Relaxed structures: P213 OsSi(110) on F-43m GaAs(110)

2 cells of OsSi(110) on 3 of GaAs(110), with [1-10] along [1-1-2]; the film is strained by +3.1% and +3.1% in the plane and −1.8% along its normal. The learned potential PET-MAD placed the film on the substrate, for up to three pairs of terminations. DFT then relaxed up to 6 Å on each side of the interface, with the rest of the substrate held and the rest of the film rigid, and the same atoms of each slab alone.

The interface (36 As, 36 Ga, 56 Os and 56 Si atoms), relaxed in r2SCAN+rVV10:
184
Lattice="3.9949 5.6497 0 -7.9899 5.6497 0 0 0 60.48" pbc="T T F"
As -0.008 1.229 7.291
As -4.003 6.878 7.291
As -0.008 6.878 7.291
Ga -2.005 2.421 7.96
Ga -6 8.071 7.96
Ga -2.005 8.071 7.96
Ga -0.001 0.015 9.444
Ga -3.996 5.665 9.444
Ga -0.001 5.665 9.444
As -5.995 4.246 9.544
As -2 4.246 9.544
As 1.995 4.246 9.544
As -0.001 1.387 11.51
Ga -1.998 2.811 11.541
As -3.996 7.037 11.51
As -0.001 7.037 11.51
Ga -5.993 8.46 11.541
Ga -1.998 8.46 11.541
Ga 0 0 13.523
As -5.992 4.237 13.523
As -1.998 4.237 13.523
As 1.998 4.237 13.523
Ga -3.995 5.65 13.523
Ga 0 5.65 13.523
As 0 1.412 15.521
Ga -1.998 2.825 15.521
Ga 1.998 2.825 15.521
As -3.995 7.062 15.521
As 0 7.062 15.521
Ga -1.998 8.475 15.521
Ga 0 0 17.518
As -5.992 4.237 17.518
As -1.998 4.237 17.518
As 1.998 4.237 17.518
Ga -3.995 5.65 17.518
Ga 0 5.65 17.518
As 0 1.412 19.516
Ga -1.998 2.825 19.516
Ga 1.998 2.825 19.516
As -3.995 7.062 19.516
As 0 7.062 19.516
Ga -1.998 8.475 19.516
Ga 0 0 21.513
As -5.992 4.237 21.513
As -1.998 4.237 21.513
As 1.998 4.237 21.513
Ga -3.995 5.65 21.513
Ga 0 5.65 21.513
As 0 1.412 23.511
Ga -1.998 2.825 23.511
Ga 1.998 2.825 23.511
As -3.995 7.062 23.511
As 0 7.062 23.511
Ga -1.998 8.475 23.511
As 1.971 4.244 25.46
As -1.977 4.272 25.454
Ga -3.998 5.67 25.511
Ga 0.001 5.674 25.522
Ga -3.976 11.245 25.497
As -1.976 9.864 25.576
Ga 1.904 2.738 27.349
Ga -1.868 2.767 27.345
As -4.014 7.128 27.466
As 0.02 7.183 27.492
As 0.005 1.223 27.581
Ga -2.028 8.533 27.689
As -1.976 4.315 29.202
As 1.471 4.28 29.225
Ga -4.051 5.758 29.473
Ga 0.652 6.582 29.746
Ga -0.43 0.362 29.931
As -5.795 4.109 29.906
Si -5.117 9.036 30.773
Si -1.656 6.455 30.886
Os -0.237 4.428 31.179
Si -2.44 3.386 31.306
Si -6.237 6.573 31.529
Os -3.939 7.173 31.499
Os -3.37 10.094 31.955
Os -0.505 1.591 32.103
Os 0.387 7.122 32.103
Os -4.511 4.33 32.197
Si 1.942 5.487 32.844
Os 1.942 3.106 32.938
Si -2.019 8.218 32.927
Os -2.021 5.745 33.079
Si -0.4 3.603 33.457
Si -4.314 6.234 33.645
Si -3.328 3.472 34.043
Si -7.392 6.334 34.02
Os -2.091 1.494 34.63
Si -4.392 9.206 34.632
Os -2.111 9.963 34.615
Si -0.358 6.344 34.687
Os -1.523 4.303 35.45
Os -5.558 7.18 35.4
Os 1.441 4.332 35.477
Os -2.549 7.136 35.495
Os -0.069 0.153 36.253
Si -0.078 2.555 36.269
Os -4.064 2.977 36.253
Si -4.073 5.38 36.269
Si 1.615 6.297 36.839
Si -2.379 9.122 36.839
Si -1.356 6.335 37.347
Si -5.351 9.159 37.347
Si -2.383 3.528 37.912
Os -0.116 4.321 37.93
Si -6.378 6.353 37.912
Os -4.111 7.145 37.93
Os 0.469 7.161 38.709
Os -3.525 9.986 38.709
Os -0.549 1.48 38.769
Os -4.544 4.304 38.769
Os 1.929 2.978 39.548
Os -2.066 5.802 39.548
Si 1.92 5.38 39.564
Si -2.075 8.205 39.564
Si -0.382 3.472 40.134
Si -4.377 6.297 40.134
Si -3.354 3.51 40.642
Si -7.349 6.335 40.642
Os -2.113 1.496 41.225
Os -6.108 4.321 41.225
Si -0.385 6.353 41.207
Si -4.38 9.178 41.207
Os -1.528 4.336 42.004
Os -5.523 7.161 42.004
Os 1.449 4.304 42.064
Os -2.546 7.129 42.064
Os -0.069 0.153 42.843
Os -4.064 2.977 42.843
Si -0.078 2.555 42.859
Si -4.073 5.38 42.859
Si 1.615 6.297 43.429
Si -2.379 9.122 43.429
Si -1.356 6.335 43.937
Si -5.351 9.159 43.937
Si -2.383 3.528 44.502
Os -0.116 4.321 44.52
Si -6.378 6.353 44.502
Os -4.111 7.145 44.52
Os 0.469 7.161 45.299
Os -3.525 9.986 45.299
Os -0.549 1.48 45.359
Os -4.544 4.304 45.359
Os 1.929 2.978 46.139
Os -2.066 5.802 46.139
Si 1.92 5.38 46.154
Si -2.075 8.205 46.154
Si -0.382 3.472 46.725
Si -4.377 6.297 46.725
Si -3.354 3.51 47.232
Si -7.349 6.335 47.232
Os -2.113 1.496 47.816
Os -6.108 4.321 47.816
Si -0.385 6.353 47.797
Si -4.38 9.178 47.797
Os -1.548 4.33 48.581
Os 1.42 4.304 48.635
Os -2.575 7.129 48.635
Os -5.543 7.154 48.581
Os -0.048 0.123 49.422
Si -0.153 2.503 49.435
Os -4.043 2.947 49.422
Si -4.148 5.328 49.435
Si 1.604 6.314 50.02
Si -2.391 9.139 50.02
Si -1.446 6.2 50.452
Si -5.441 9.025 50.452
Os -0.134 4.265 51.053
Os -4.129 7.09 51.053
Si -2.491 3.415 51.319
Si -6.486 6.24 51.319
Os -0.728 1.451 51.856
Os -4.722 4.276 51.856
Os 0.287 7.011 51.85
Os -3.708 9.835 51.85
Os 1.844 2.814 52.598
Si 1.928 5.233 52.58
Os -2.151 5.639 52.598
Si -2.067 8.058 52.58
Si -0.477 3.414 53.221
Si -4.471 6.239 53.221

The strained slab of P213 OsSi(110) alone (56 Os and 56 Si atoms), relaxed in r2SCAN+rVV10:
112
Lattice="3.9949 5.6497 0 -7.9899 5.6497 0 0 0 35.84" pbc="T T F"
Si -1.493 6.499 6.749
Si -5.001 9.194 6.701
Si -2.275 3.555 7.346
Si -6.167 6.468 7.369
Os -3.891 7.234 7.392
Os -0.128 4.503 7.472
Os -0.445 1.765 8.146
Os -4.448 4.526 8.143
Os 0.425 7.34 8.121
Os -3.462 10.266 8.134
Si 2.038 5.546 8.51
Si -1.963 8.344 8.658
Os 2.003 3.122 8.847
Os -1.997 5.897 8.989
Si -4.275 6.424 9.548
Si -0.273 3.62 9.577
Si -3.334 3.526 9.949
Si -7.329 6.354 9.95
Os -2.065 1.488 10.546
Si -4.34 9.281 10.51
Os -6.038 4.325 10.57
Si -0.336 6.423 10.576
Os -5.527 7.218 11.345
Os -1.541 4.349 11.388
Os 1.447 4.333 11.401
Os -2.546 7.153 11.438
Os -0.055 0.146 12.172
Si -0.063 2.548 12.188
Os -4.05 2.971 12.172
Si -4.058 5.373 12.188
Si 1.63 6.29 12.758
Si -2.365 9.115 12.758
Si -1.342 6.328 13.265
Si -5.337 9.153 13.265
Si -2.369 3.521 13.831
Os -0.102 4.314 13.849
Si -6.364 6.346 13.831
Os -4.097 7.139 13.849
Os 0.484 7.154 14.628
Os -3.511 9.979 14.628
Os -0.534 1.473 14.688
Os -4.529 4.298 14.688
Os 1.943 2.971 15.467
Si 1.934 5.373 15.483
Os -2.052 5.795 15.467
Si -2.061 8.198 15.483
Si -0.368 3.465 16.053
Si -4.363 6.29 16.053
Si -3.34 3.503 16.561
Si -7.335 6.328 16.561
Os -2.099 1.489 17.144
Os -6.094 4.314 17.144
Si -0.371 6.346 17.126
Si -4.366 9.171 17.126
Os -1.514 4.33 17.923
Os -5.509 7.154 17.923
Os 1.463 4.297 17.983
Os -2.532 7.122 17.983
Os -0.055 0.146 18.763
Si -0.063 2.548 18.778
Os -4.05 2.971 18.763
Si -4.058 5.373 18.778
Si 1.63 6.29 19.349
Si -2.365 9.115 19.349
Si -1.342 6.328 19.856
Si -5.337 9.153 19.856
Si -2.369 3.521 20.421
Os -0.102 4.314 20.44
Si -6.364 6.346 20.421
Os -4.097 7.139 20.44
Os 0.484 7.154 21.218
Os -3.511 9.979 21.218
Os -0.534 1.473 21.278
Os -4.529 4.298 21.278
Os 1.943 2.971 22.058
Si 1.934 5.373 22.073
Os -2.052 5.795 22.058
Si -2.061 8.198 22.073
Si -0.368 3.465 22.644
Si -4.363 6.29 22.644
Si -3.34 3.503 23.151
Si -7.335 6.328 23.151
Os -2.099 1.489 23.735
Os -6.094 4.314 23.735
Si -0.371 6.346 23.716
Si -4.366 9.171 23.716
Os -1.534 4.323 24.5
Os -5.529 7.148 24.5
Os 1.434 4.297 24.554
Os -2.561 7.122 24.554
Os -0.034 0.116 25.341
Os -4.029 2.941 25.341
Si -0.139 2.496 25.354
Si -4.133 5.321 25.354
Si 1.618 6.308 25.939
Si -2.377 9.132 25.939
Si -1.432 6.194 26.37
Si -5.427 9.018 26.37
Os -0.12 4.258 26.972
Os -4.115 7.083 26.972
Si -2.477 3.408 27.238
Si -6.472 6.233 27.238
Os -0.713 1.444 27.774
Os -4.708 4.269 27.774
Os 0.301 7.004 27.769
Os -3.694 9.829 27.769
Os 1.858 2.808 28.517
Si 1.942 5.226 28.499
Os -2.137 5.632 28.517
Si -2.053 8.051 28.499
Si -0.462 3.407 29.14
Si -4.457 6.232 29.14
